Relaxed structures: Fm-3m KCl(100) on F-43m CdSe(100)

2 cells of KCl(100) on 2 of CdSe(100), with [010] along [001]; the film is strained by −2.1% and −2.1% in the plane and +0.7% along its normal. The learned potential PET-MAD placed the film on the substrate, for up to three pairs of terminations. DFT then relaxed up to 6 Å on each side of the interface, with the rest of the substrate held and the rest of the film rigid, and the same atoms of each slab alone.

The interface (16 Cd, 12 Cl, 12 K and 16 Se atoms), relaxed in r2SCAN+rVV10:
56
Lattice="4.3211 4.3211 0 -4.3211 4.3211 0 0 0 53.76" pbc="T T F"
Cd 4.313 4.314 6.649
Se -1.885 4.318 6.767
Se 1.869 4.32 6.767
Cd 2.156 2.158 8.323
Cd 2.156 6.48 8.326
Se -0.004 2.148 9.874
Se -0.006 6.495 9.874
Cd 0 0 11.391
Cd 0 4.321 11.391
Se -2.16 4.321 12.918
Se 2.16 4.321 12.918
Cd -2.161 2.161 14.446
Cd 2.161 2.161 14.446
Se 0 2.161 15.974
Se 0 6.482 15.974
Cd 0 0 17.502
Cd 0 4.321 17.502
Se -2.16 4.321 19.029
Se 2.16 4.321 19.029
Cd -2.161 2.161 20.557
Cd 2.161 2.161 20.557
Se 0 2.161 22.085
Se 0 6.482 22.085
Cd 0 0 23.613
Cd 0 4.321 23.613
Se -2.15 4.316 25.146
Se 2.148 4.318 25.12
Cd 2.119 2.179 26.663
Cd 2.121 6.453 26.669
Se -0.02 1.889 28.214
Se -0.021 6.761 28.208
Cd -0.215 4.326 28.668
Cl -1.21 4.328 31.272
K 0.818 2.024 31.428
K 0.822 6.628 31.424
Cl 2.829 4.324 31.559
Cl 0.831 2.126 34.564
K -1.288 4.329 34.551
K 2.948 4.33 34.592
Cl 0.825 6.534 34.558
K 0.837 2.171 37.701
Cl -1.324 4.331 37.701
Cl 2.997 4.331 37.701
K 0.837 6.492 37.701
Cl 0.837 2.171 40.841
K -1.324 4.331 40.841
K 2.997 4.331 40.841
Cl 0.837 6.492 40.841
K 0.844 2.175 43.978
Cl -1.319 4.335 43.979
Cl 3.002 4.335 43.979
K 0.844 6.497 43.978
Cl 0.836 2.174 47.111
K -1.324 4.334 47.088
K 2.997 4.334 47.088
Cl 0.836 6.495 47.111

The strained slab of Fm-3m KCl(100) alone (12 Cl and 12 K atoms), relaxed in r2SCAN+rVV10:
24
Lattice="4.3211 4.3211 0 -4.3211 4.3211 0 0 0 28.8" pbc="T T F"
K 0.836 2.173 6.591
Cl -1.323 4.335 6.568
Cl 2.994 4.335 6.559
K 0.836 6.498 6.59
Cl 0.834 2.171 9.698
K -1.321 4.332 9.692
K 2.992 4.332 9.697
Cl 0.834 6.494 9.697
K 0.837 2.171 12.831
Cl -1.324 4.331 12.831
Cl 2.997 4.331 12.831
K 0.837 6.492 12.831
Cl 0.837 2.171 15.971
K -1.324 4.331 15.971
K 2.997 4.331 15.971
Cl 0.837 6.492 15.971
K 0.844 2.175 19.108
Cl -1.319 4.335 19.109
Cl 3.002 4.335 19.109
K 0.844 6.497 19.108
Cl 0.836 2.174 22.241
K -1.324 4.334 22.218
K 2.997 4.334 22.218
Cl 0.836 6.495 22.241

The interface (16 Cd, 12 Cl, 12 K and 16 Se atoms), relaxed in r2SCAN+rVV10:
56
Lattice="4.3211 4.3211 0 -4.3211 4.3211 0 0 0 57.6" pbc="T T F"
Se 2.143 4.314 7.077
Cd 2.156 2.676 8.961
Cd 2.163 5.965 8.951
Se -0.008 2.163 10.414
Se -0.001 6.483 10.408
Cd -4.298 4.322 11.955
Cd -0.021 4.327 11.957
Se -2.16 4.321 13.476
Se 2.16 4.321 13.476
Cd -2.161 2.161 15.003
Cd 2.161 2.161 15.003
Se 0 2.161 16.531
Se 0 6.482 16.531
Cd 0 0 18.059
Cd 0 4.321 18.059
Se -2.16 4.321 19.587
Se 2.16 4.321 19.587
Cd -2.161 2.161 21.114
Cd 2.161 2.161 21.114
Se 0 2.161 22.642
Se 0 6.482 22.642
Cd 0 0 24.17
Cd 0 4.321 24.17
Se -2.16 4.321 25.697
Se 2.16 4.321 25.697
Cd 2.165 2.179 27.217
Cd 2.165 6.466 27.215
Se 0.003 2.159 28.754
Se 0.007 6.482 28.754
Cd -3.817 4.315 30.213
Cd -0.489 4.315 30.21
Se -2.152 4.37 32.067
K 2.136 2.192 34.848
Cl 4.227 4.402 34.843
K -2.185 2.29 34.859
Cl 0.046 4.402 34.858
K -0.046 0.092 37.967
Cl 2.135 2.231 37.971
Cl -2.187 2.272 37.976
K -0.006 4.412 37.972
Cl -0.024 0.095 41.102
K -2.185 2.255 41.102
K 2.136 2.255 41.102
Cl -0.024 4.415 41.102
K -0.024 0.095 44.243
Cl -2.185 2.255 44.243
Cl 2.136 2.255 44.243
K -0.024 4.415 44.243
Cl -0.02 0.098 47.38
K -2.178 2.26 47.379
K 2.143 2.26 47.379
Cl -0.02 4.42 47.38
K -0.025 0.097 50.489
Cl -2.186 2.258 50.513
Cl 2.135 2.258 50.513
K -0.025 4.418 50.489
